Relaxed surfaces of GaP (F-43m)

Miller indices refer to the conventional cell with roughly a = 5.4 Å. A slab's termination, or an adsorbate's site, needn't be the most stable one. Unless it was free, the lattice is the bulk crystal's, which may come from another functional.

A (110) slab (8 Ga and 8 P atoms), relaxed in r2SCAN+rVV10:
16
Lattice="3.8444 0 0 0 5.4367 0 0 0 27.3952" pbc="T T F"
P 1.922 1.44 6.768
Ga 0 0.313 7.385
Ga 1.922 2.64 8.813
P 0 4 8.906
P 1.922 1.309 10.79
Ga 0 5.377 10.841
Ga 1.922 2.654 12.719
P 0 4.013 12.751
P 1.922 1.295 14.644
Ga 0 5.373 14.676
Ga 1.922 2.659 16.554
P 0 4.027 16.605
P 1.922 1.282 18.489
Ga 0 5.358 18.583
Ga 1.922 3.031 20.01
P 0 4.159 20.627

A (311) slab (18 Ga and 18 P atoms), relaxed in r2SCAN+rVV10 with the first 12 atoms held:
36
Lattice="6.6586 0 0 2.2195 7.3614 0 0 0 27.4637" pbc="T T F"
Ga 4.439 0.669 11.888
Ga 5.549 4.35 11.888
P 2.22 1.338 12.298
P 3.329 5.019 12.298
Ga 2.22 3.346 13.527
Ga 3.329 7.027 13.527
P 5.549 0.335 13.937
P 6.659 4.015 13.937
Ga 5.549 2.342 15.166
Ga 6.659 6.023 15.166
P 3.329 3.011 15.576
P 4.439 6.692 15.576
P 4.256 0.696 7.178
P 5.355 4.426 7.19
Ga 7.185 3.123 7.442
Ga 6.501 0.758 7.462
Ga 4.371 2.682 8.468
Ga 5.617 6.341 8.5
P 3.361 7.002 9.046
P 2.195 3.375 9.06
Ga 2.177 5.387 10.242
Ga 1.086 1.668 10.271
P 5.501 2.354 10.646
P 6.623 6.036 10.662
Ga 2.234 1.343 16.754
Ga 3.307 5.015 16.795
P 6.674 2.035 17.162
P 7.755 5.662 17.345
Ga 5.75 0.367 18.481
Ga 6.663 3.91 18.566
P 3.49 0.973 18.797
P 4.373 4.697 18.972
Ga 2.915 3.008 19.701
Ga 4.14 6.917 19.694
P 6.848 0.748 20.606
P 7.479 2.923 20.625

A (331) slab (12 Ga and 12 P atoms), relaxed in r2SCAN+rVV10 with the first 8 atoms held:
24
Lattice="3.8444 0 0 1.9222 8.3786 0 0 0 27.9718" pbc="T T F"
P 3.844 5.292 11.959
Ga 1.922 3.969 12.271
P 0 0 13.206
Ga 3.844 7.056 13.518
P 1.922 3.087 14.454
Ga 3.844 1.764 14.765
P 3.844 6.174 15.701
Ga 1.922 4.851 16.013
P 1.923 1.418 6.803
Ga 3.845 0.479 7.653
P 3.845 4.488 8.065
Ga 1.923 3.18 8.409
P 1.922 7.474 9.527
Ga 3.845 6.104 9.693
P 1.922 2.244 10.692
Ga 3.844 0.923 11.011
P 3.844 0.903 16.999
Ga 3.844 7.942 17.217
P 1.922 3.939 18.218
Ga 3.845 2.626 18.611
P 3.844 7.059 19.526
Ga 1.922 5.79 19.567
Ga 1.921 0.76 20.57
P 3.844 1.981 20.909
